Relaxed structures: amorphous Ge33In18Te49

A learned potential made each cell by melting and quenching, and DFT then relaxed it at 0 K.

A cell of the glass, with its volume free (Ge33In18Te49), relaxed in r2SCAN+rVV10:
100
Lattice="14.6776 0 0 0 14.6776 0 0 0 14.6776" pbc="T T T"
Te 14.295 7.611 0.012
Te 4.235 13.228 0.146
Ge 12.137 2.347 0.157
Ge 8.605 1.942 0.347
Te 10.717 7.937 0.302
Ge 0.146 10.366 0.253
Te 5.939 2.254 0.657
Te 10.431 12.311 0.651
In 7.586 12.497 0.685
In 1.599 3.117 1.189
Te 3.311 5.374 1.389
Te 7.317 5.768 1.603
Te 2.333 9.581 1.85
Te 13.659 3.967 1.978
Te 6.946 9.973 2.125
In 4.484 11.381 2.193
Ge 9.799 0.845 2.348
Ge 10.421 10.061 2.32
Ge 1.237 14.006 2.419
Te 13.11 10.599 2.556
Te 13.329 14.617 2.785
Te 7.421 14.343 2.862
Te 2.867 1.333 3.066
Te 9.838 3.453 3.532
Ge 5.489 6.661 3.487
Ge 13.655 2.26 3.975
Te 0.968 6.224 4.072
In 13.883 8.457 4.224
Ge 1.497 9.972 4.357
Ge 1.825 12.537 4.396
Te 11.463 6.867 4.466
Te 5.307 4.08 4.576
Te 4.451 12.85 4.678
Ge 7.145 10.204 4.886
Te 7.719 7.546 5.025
Te 9.62 11.285 5.166
In 1.238 1.884 5.314
Ge 11.753 2.97 5.37
In 7.834 3.131 5.518
Te 3.397 8.392 5.486
In 12.705 13.173 5.996
Te 8.785 0.505 6.281
In 10.884 9.037 6.256
Ge 12.415 5.247 6.353
Te 1.061 13.926 6.474
Ge 0.338 5.781 6.563
In 4.491 10.74 6.596
Ge 1.978 3.885 6.844
Te 13.572 9.932 6.768
Ge 11.355 0.998 6.96
Te 4.87 1.504 7.189
Ge 4.528 4.242 7.218
In 1.132 8.207 7.728
In 7.462 7.152 7.833
Te 8.386 4.426 8.014
Ge 10.923 5.502 8.436
Te 6.638 10.837 8.494
In 7.324 0.615 8.763
Te 10.046 8.068 8.779
Te 2.504 10.627 8.765
Te 4.907 7.094 9.021
Te 13.642 13.046 9.143
Te 1.139 2.92 9.192
Ge 11.783 11.075 9.336
Te 11.355 2.175 9.513
In 3.605 1.559 9.706
Ge 1.99 5.533 9.815
Ge 4.726 9.585 9.89
Te 9.68 12.797 9.927
Te 14.371 6.944 10.047
In 6.332 13.185 10.366
Ge 8.446 2.31 10.665
Ge 11.941 4.637 10.718
Te 3.475 13.65 10.652
In 11.788 14.332 10.821
Te 5.677 3.016 11.165
Ge 9.631 4.31 11.788
Te 8.188 6.48 11.798
In 0.661 12.926 11.755
Te 12.918 10.184 11.863
Ge 14.533 1.339 11.989
Te 8.137 9.955 12.024
Ge 5.29 5.71 12.184
Te 2.487 4.898 12.35
Ge 12.793 7.425 12.328
Te 1.991 10.157 12.351
Ge 4.649 10.236 12.358
Te 8.583 0.483 12.805
Ge 6.544 11.924 12.815
Ge 5.67 0.847 12.942
Te 13.546 3.681 12.972
In 10.565 10.281 13.388
Te 12.85 14.384 13.416
In 2.214 7.393 13.594
Te 2.021 1.295 13.702
Te 4.969 8.147 13.961
Ge 7.983 7.867 14.236
Te 9.951 4.125 14.409
Ge 5.495 4.783 14.621
Ge 1.565 13.42 14.644

A cell of the glass, with its volume free (Ge33In18Te49), relaxed in r2SCAN+rVV10:
100
Lattice="14.7091 0 0 0 14.7091 0 0 0 14.7091" pbc="T T T"
Ge 11.533 10.134 0.146
Te 10.842 3.781 0.316
In 13.57 2.934 0.614
Te 4.028 6.257 0.629
In 8.374 0.481 0.708
Ge 6.773 5.473 0.847
In 7.83 9.318 0.952
Te 9.454 11.609 1.243
In 5.076 12.521 1.159
Ge 2.856 1.64 1.283
Te 13.671 0.271 1.609
Te 2.244 12.537 1.576
Te 5.199 9.741 1.773
Ge 10.03 1.907 2.162
Te 0.058 6.993 2.206
Te 8.783 7.014 2.306
Ge 14.345 4.449 2.632
Ge 6.232 3.831 2.689
Ge 4.899 1.685 2.772
Te 13.629 10.627 2.797
Te 6.563 14.297 2.799
Ge 1.437 0.22 2.879
In 2.84 6.192 3.283
Ge 12.785 8.192 3.65
In 12.083 1.364 3.821
In 1.55 10.893 3.764
Te 8.476 3.269 3.948
Te 1.746 3.574 3.872
Te 12.233 4.352 4.133
Te 10.359 13.708 4.22
Ge 5.658 9.248 4.476
Te 5.296 5.355 4.66
Te 3.019 8.697 4.81
In 7.786 7.046 5.266
In 11.766 11.186 5.314
Te 4.372 1.348 5.381
Te 5.39 11.736 5.532
Te 13.898 0.911 6.026
In 7.158 1.593 6.087
Ge 13.652 8.057 6.136
Te 1.583 12.316 6.234
Ge 8.858 14.134 6.319
Te 9.116 9.66 6.432
Te 0.841 6.273 6.618
Ge 13.662 12.977 6.692
Ge 12.839 4.362 6.836
Ge 7.753 11.888 6.752
Te 11.438 6.697 6.902
Te 10.441 2.972 7.03
In 3.863 4.149 7.091
Ge 8.504 5.116 7.419
Te 5.617 7.881 7.625
Ge 1.751 0.356 7.756
Ge 12.054 1.222 8.098
Te 13.544 9.846 8.106
Te 6.619 3.421 8.242
In 4.587 10.564 8.205
Te 10.498 13.825 8.368
In 1.744 10.259 8.491
Ge 1.999 7.552 8.625
Te 1.208 2.931 8.72
Ge 6.45 14.646 8.799
Ge 4.094 6.297 9.217
In 8.052 8.802 9.165
Te 14.477 13.68 9.233
Te 7.035 11.876 9.327
Ge 8.902 6.245 9.627
Ge 11.36 6.543 9.624
Te 3.848 14.467 9.745
Ge 13.556 1.447 10.166
Te 10.578 10.124 10.27
Te 12.453 4.296 10.399
Ge 12.838 8.423 10.518
Te 0.407 6.751 10.556
Ge 2.487 1.883 10.74
Te 7.869 0.658 10.913
Te 1.746 11.57 11.141
Te 8.124 4.681 11.569
Te 4.243 7.966 11.56
Te 4.274 3.571 11.668
Ge 10.528 12.972 11.786
In 10.471 3.128 12.051
Ge 14.292 10.176 12.051
Te 11.785 0.65 12.354
Ge 0.82 0.889 12.398
In 5.582 0.928 12.533
Ge 2.02 6.901 12.758
Ge 10.272 9.426 12.779
Te 7.708 8.736 12.884
Ge 3.338 10.218 12.907
Te 11.769 7.209 13.001
Te 0.455 3.508 13.098
Te 6.208 12.577 13.265
Te 12.774 12.084 13.369
Te 3.108 0.039 13.737
Ge 8.783 13.147 13.784
In 9.081 6.276 13.859
Te 1.066 9.149 14.078
In 3.107 3.723 14.326
Te 6.837 2.631 14.427

A cell of the glass, with its volume free (Ge33In18Te49), relaxed in r2SCAN+rVV10:
100
Lattice="14.7499 0 0 0 14.7499 0 0 0 14.7499" pbc="T T T"
In 5.066 2.93 0.123
In 11.67 12.249 0.301
Te 7.895 2.275 0.366
Te 4.835 5.783 0.351
Te 1.004 13.219 0.541
Te 8.803 12.352 0.836
Ge 2.057 7.143 0.896
In 5.903 9.017 1.013
In 9.71 0.286 1.286
In 13.13 4.621 1.384
Te 4.737 11.901 1.367
Te 8.645 8.615 1.529
Te 3.132 1.661 1.669
Te 0.04 8.928 2.196
Ge 11.993 8.524 2.293
Te 13.93 2.001 2.428
Te 12.895 12.63 2.784
Ge 11.419 1.345 3.047
Te 1.866 5.22 2.979
Te 3.993 8.772 3.146
Te 9.962 3.551 3.228
Ge 12.666 6.303 3.378
Ge 8.519 12.17 3.515
Te 6.514 4.837 3.617
Ge 4.116 0.745 3.935
Ge 4.33 12.88 3.853
Ge 0.194 7.007 3.997
Te 1.745 12.205 4.071
Te 7.823 14.641 4.121
Ge 8.727 8.053 4.214
Ge 10.885 11.893 4.275
In 4.178 6.009 4.629
Ge 7.442 10.194 4.675
Te 11.209 9.324 4.817
Ge 11.421 4.891 4.942
Ge 4.987 10.613 4.866
In 1.651 0.349 4.977
Ge 11.108 1.071 5.507
Ge 5.275 1.92 5.889
In 7.536 4.322 6.132
Ge 1.278 7.914 6.088
Te 3.059 3.387 6.201
Te 11.947 13.35 6.326
Te 12.856 3.06 6.358
Ge 3.491 9.281 6.449
Te 9.828 6.044 6.617
In 6.845 13.59 6.648
Ge 9.12 2.154 6.72
Te 14.315 9.807 6.949
Te 8.382 11.234 6.927
In 1.37 12.198 6.876
Te 5.18 7.387 7.119
Te 4.27 14.419 7.21
Te 0.469 0.014 7.517
Te 0.824 6.034 7.89
Ge 10.927 3.06 8.274
In 3.911 5.083 8.274
Te 8.132 0.551 8.59
Te 6.609 4.161 8.739
Ge 8.649 8.986 8.742
Te 3.137 10.763 8.669
In 10.562 13.874 8.787
Te 11.294 8.891 8.974
Ge 0.75 9.695 9.345
Te 11.449 5.258 9.682
Te 12.094 1.298 9.829
Te 14.354 11.92 10.268
Te 6.319 12.168 10.277
Ge 8.995 6.494 10.388
In 1.186 7.233 10.573
Ge 8.334 10.589 10.677
Te 3.128 5.092 11.01
Ge 0.321 3.125 11.137
In 12.061 10.467 11.114
Te 10.114 12.492 11.235
Te 5.812 8.452 11.298
Te 0.136 0.529 11.512
Te 2.943 13.104 11.52
In 9.478 1.545 11.83
Ge 12.774 4.182 11.797
Te 7.911 4.531 11.984
Te 5.161 1.718 12.272
In 5.457 5.886 12.382
Te 13.781 6.612 12.424
Ge 5.092 12.102 12.598
Te 9.927 7.669 12.688
Ge 7.875 9.458 12.879
In 0.826 11.634 12.954
Te 2.094 9.048 13.108
Ge 7.247 0.241 13.359
Ge 4.667 9.71 13.375
Ge 2.987 0.158 13.675
Te 1.244 3.299 13.694
Te 11.633 0.081 13.824
Te 12.894 10.093 13.784
Te 11.194 3.942 13.979
Ge 8.972 5.62 14.318
In 14.41 0.821 14.377
Ge 5.216 13.848 14.409
Ge 0.316 5.617 14.574

A cell of the glass, with its volume free (Ge33In18Te49), relaxed in r2SCAN+rVV10:
100
Lattice="14.6486 0 0 0 14.6486 0 0 0 14.6486" pbc="T T T"
In 10.629 4.234 0.015
Te 7.178 6.968 0.008
Te 8.945 10.9 0.038
Ge 1.955 8.643 0.209
Te 1.833 2.387 0.903
In 5.242 0.937 1.186
Ge 12.744 11.207 1.498
Te 7.996 0.188 1.669
In 1.289 14.273 1.663
Te 5.444 3.75 1.798
Ge 14.14 3.071 2.045
Te 14.411 5.678 2.217
Te 3.585 7.743 2.228
Ge 2.956 12.166 2.221
Te 14.174 9.174 2.306
Ge 10.434 10.74 2.278
Ge 13.617 13.248 2.519
Te 11.557 0.218 2.604
Te 9.524 4.634 2.564
Ge 3.11 3.475 2.999
Te 10.329 8.173 2.979
Te 6.389 10.761 3.095
Ge 4.251 14.095 3.199
Ge 2.157 5.779 3.299
Ge 7.627 13.04 3.55
In 2.115 9.939 3.578
In 7.495 2.543 3.723
Te 6.755 7.059 3.848
Ge 13.428 1.707 4.082
In 11.488 3.507 4.247
Ge 9.828 12.195 4.235
Te 2.107 0.116 4.544
In 12.881 8.511 4.829
Te 13.617 12.269 4.963
Te 6.082 14.55 5.118
Ge 8.759 8.12 5.156
Ge 11.427 13.874 5.239
Ge 3.156 2.443 5.393
Ge 4.978 6.543 5.74
Ge 2.334 6.118 5.816
Te 1.219 8.615 5.936
Ge 9.271 10.463 5.859
In 5.791 10.721 5.856
Te 9.545 2.194 5.971
Te 0.698 3.516 5.973
Te 12.098 5.772 5.995
Te 5.947 4.037 6.335
Te 3.402 11.882 6.733
Ge 8.538 4.449 6.908
Ge 9.805 6.704 6.995
Te 11.522 9.776 7.012
In 14.549 0.075 7.109
Te 5.911 8.353 7.459
Te 7.804 11.788 7.533
Ge 5 13.732 7.999
Te 3.125 1.011 8.34
Te 11.233 13.077 8.496
Ge 1.019 3.649 8.684
In 13.139 4.75 8.697
Te 2.716 5.796 8.958
Ge 1.02 9.103 9.056
In 3.7 9.705 9.09
Te 0.557 11.884 9.203
In 4.939 3.368 9.319
Ge 8.441 3.817 9.285
Te 7.533 1.333 9.371
Te 12.679 7.499 9.469
Ge 10.006 6.828 9.66
In 10.575 0.796 9.966
Te 13.677 1.31 9.97
Te 6.923 5.744 10.159
Ge 12.808 11.993 10.299
Te 10.82 3.726 10.365
Te 8.983 9.214 10.422
Te 4.219 12.36 10.532
In 1.828 1.86 11.017
Te 8.044 12.593 11.247
Te 5.189 8.701 11.547
Ge 2.601 5.567 11.636
Ge 13.386 14.002 11.694
Te 0.838 8.862 11.836
Ge 11.808 10.162 11.796
Ge 1.854 11.825 11.827
In 13.511 6.757 12.045
In 7.309 0.548 12.177
Te 4.131 3.547 12.431
Te 0.392 4.484 12.542
Ge 10.247 12.004 12.599
Ge 5.687 11.309 12.651
Ge 3.097 7.707 12.791
In 6.586 4.957 12.857
Te 11.052 14.538 12.885
Te 1.049 14.28 12.971
In 9.033 8.295 13.089
Te 4.762 0.018 13.256
Te 8.255 2.796 13.716
Te 13.44 11.378 13.702
Te 11.443 6.937 13.981
Te 12.833 2.556 14.452
Te 3.328 10.976 14.508

A cell of the glass, with its volume free (Ge33In18Te49), relaxed in r2SCAN+rVV10:
100
Lattice="14.6988 0 0 0 14.6988 0 0 0 14.6988" pbc="T T T"
Ge 6.436 11.332 0.216
Te 4.338 0.537 0.502
Te 11.194 2.061 0.522
Te 10.184 9.444 0.484
Te 0.186 4.818 0.662
Te 8.954 13.79 1.144
Ge 2.526 11.618 1.197
Ge 1.751 9.277 1.513
Ge 8.523 11.2 1.589
Ge 1.234 2.432 1.737
In 0.804 13.569 1.734
Te 13.868 9.09 1.848
Te 7.223 3.358 2.189
Te 11.086 6.311 2.296
Te 4.889 11.943 2.42
In 10.059 3.703 2.509
Te 3.45 4.105 2.942
Te 12.946 13.418 3.001
In 13.895 6.417 3.228
Ge 5.843 5.483 3.292
Te 2.787 7.792 3.415
Te 13.847 2.522 3.494
Te 2.416 14.633 3.872
Te 7.493 8.557 4.045
In 4.873 9.589 4.019
In 13.375 10.844 4.076
Ge 8.612 11.177 4.187
Ge 10.116 0.352 4.356
Ge 4.088 2.031 4.58
In 0.974 4.537 4.657
Te 7.338 0.516 4.841
Te 10.832 9.754 4.884
Te 10.703 2.98 5.143
In 14.41 0.217 5.184
Te 0.977 11.287 5.557
Te 6.074 4.821 5.93
In 1.254 8.559 5.943
Te 13.296 7.525 5.953
In 8.125 2.895 6.269
Ge 7.035 11.378 6.4
Te 2.384 2.776 6.543
Te 4.401 10.718 6.606
Te 10.778 13.684 6.635
In 7.137 7.427 6.807
Ge 6.913 13.76 7.009
Ge 1.949 0.155 7.163
Ge 14.631 5.484 7.229
Te 3.108 6.915 7.345
Te 9.751 6.702 7.703
In 10.415 9.526 7.769
Te 13.143 3.399 7.917
Te 4.69 0.151 7.982
Ge 5.106 8.644 8.147
In 13.427 14.359 8.089
Ge 8.917 14.277 8.441
Te 7.915 10.61 8.758
Te 8.797 2.18 8.918
Ge 5.621 2.863 8.936
Te 13.958 11.574 9.079
Te 14.075 6.869 9.496
Te 0.966 0.945 9.571
Ge 11.595 10.761 9.816
Ge 3.893 12.742 9.803
Te 2.984 3.616 9.937
Te 6.545 5.383 9.902
Ge 12.318 4.795 10.067
Ge 10.274 12.927 10.102
Ge 9.245 5.91 10.338
Ge 2.267 6.482 10.27
Te 2.267 9.41 10.271
Ge 4.881 10.127 10.345
Te 11.947 0.163 10.771
Te 6.037 13.918 11.144
Ge 5.869 1.874 11.263
Ge 2.078 13.791 11.356
Ge 4.676 6.328 11.531
Te 8.566 8.283 11.491
In 14.174 13.06 11.583
Te 13.654 3.252 11.976
Ge 5.878 8.448 12.014
Ge 3.762 2.733 12.282
Te 9.101 12.194 12.319
In 0.617 5.753 12.494
In 11.322 10.097 12.514
Ge 1.09 10.036 12.641
Te 7.989 2.086 12.811
Te 12.839 7.576 12.947
Ge 2.643 0.737 13.214
Te 3.148 11.692 13.375
Ge 10.825 13.917 13.571
Te 4.403 4.819 13.782
Te 12.931 12.067 13.949
Te 2.224 8.001 14.004
In 6.678 14.165 13.981
Ge 12.564 4.029 14.234
In 7.289 4.526 14.227
Ge 11.135 6.064 14.248
In 8.519 7.176 14.153
Te 0.237 0.76 14.39
Te 5.934 8.71 14.685

A cell of the glass, with its volume free (Ge33In18Te49), relaxed in r2SCAN+rVV10:
100
Lattice="14.6413 0 0 0 14.6413 0 0 0 14.6413" pbc="T T T"
Ge 6.363 2.525 0.345
Ge 11.156 5.899 0.342
In 10.433 1.72 0.487
Te 0 9.552 0.55
Te 0.392 5.661 0.745
In 11.769 9.852 0.947
In 7.771 13.673 0.912
Te 9.313 4.251 1.283
Te 5.042 13.607 1.325
Te 8.632 11.031 1.46
In 14.248 14.302 1.644
Te 2.221 1.75 1.744
Ge 4.856 9.755 1.764
Ge 10.973 7.573 2.194
Te 4.366 7.114 2.272
Ge 0.579 7.733 2.406
Te 9.552 0.335 2.812
In 0.533 3.7 2.834
Te 12.432 11.708 3.047
Te 5.746 2.791 3.065
Ge 8.538 7.808 3.09
Ge 6.907 9.992 3.303
Te 2.824 10.537 3.368
Te 12.789 2.417 3.706
Ge 5.287 0.069 3.921
Te 13.043 7.168 3.867
Ge 9.655 4.395 4.016
Ge 9.849 11.955 4.023
Ge 2.813 0.669 4.069
Ge 8.222 2.346 4.07
Ge 2.55 7.918 4.14
Te 1.002 13.44 4.33
Te 7.737 5.964 4.827
Te 1.851 4.877 5.023
Te 9.726 9.376 4.994
Te 6.531 12.048 5.036
In 12.646 9.782 5.187
In 13.572 0.272 5.522
Ge 11.908 4.458 5.511
Ge 2.408 2.448 5.831
In 4.2 10.69 5.901
Te 11.198 13.588 6.278
Ge 5.686 0.67 6.441
Te 0.645 10.11 6.37
Te 8.174 1.394 6.492
Te 4.365 8.05 6.776
Te 4.607 3.025 7.18
Ge 11.944 11.268 7.337
In 1.403 7.278 7.484
Te 2.98 12.765 7.519
Te 0.544 1.558 7.556
Te 11.415 2.623 7.568
Ge 13.846 3.959 7.553
Te 11.246 6.9 7.695
Te 7.643 9.285 7.922
Ge 14.269 12.037 7.994
Ge 5.021 14.115 8.555
In 9.737 11.004 8.84
Te 7.554 5.219 8.861
Ge 13.361 8.054 8.913
In 10.338 4.705 9.205
Ge 5.347 9.618 9.333
Te 8.49 13.526 9.442
Ge 3.62 1.55 9.459
Te 3.357 5.598 9.687
Ge 8.559 7.607 9.901
Ge 6.147 12.219 9.902
Ge 14.313 3.888 10.058
Ge 3.059 11.897 10.138
Te 12.425 14.181 10.188
Te 0.575 10.7 10.281
Ge 2.103 3.471 10.378
Te 11.812 9.71 10.613
Te 2.023 14.338 11.044
In 5.777 5.033 11.113
Te 13.685 6.346 11.066
Te 5.649 2.04 11.185
In 12.83 2.048 11.381
Te 6.232 8.045 11.417
Te 10.464 3.626 11.809
In 10.275 13.148 11.965
In 14.274 12.793 12.074
Te 8.701 10.746 12.173
Te 2.787 8.19 12.43
Ge 0.084 8.667 12.482
Te 5.629 12.47 12.6
Te 2.142 3.363 13.026
Ge 10.729 9.323 13.033
Te 9.468 6.998 13.205
Te 8.644 0.498 13.271
Ge 12.655 4.675 13.284
Ge 3.574 14.097 13.304
Ge 4.303 1.872 13.544
Te 5.982 5.128 14.05
In 3.792 10.452 13.994
Te 12.223 12.649 14.03
Te 13.097 2.065 14.313
In 3.186 6.043 14.372
Te 1.725 12.492 14.41
In 7.139 8.447 14.593
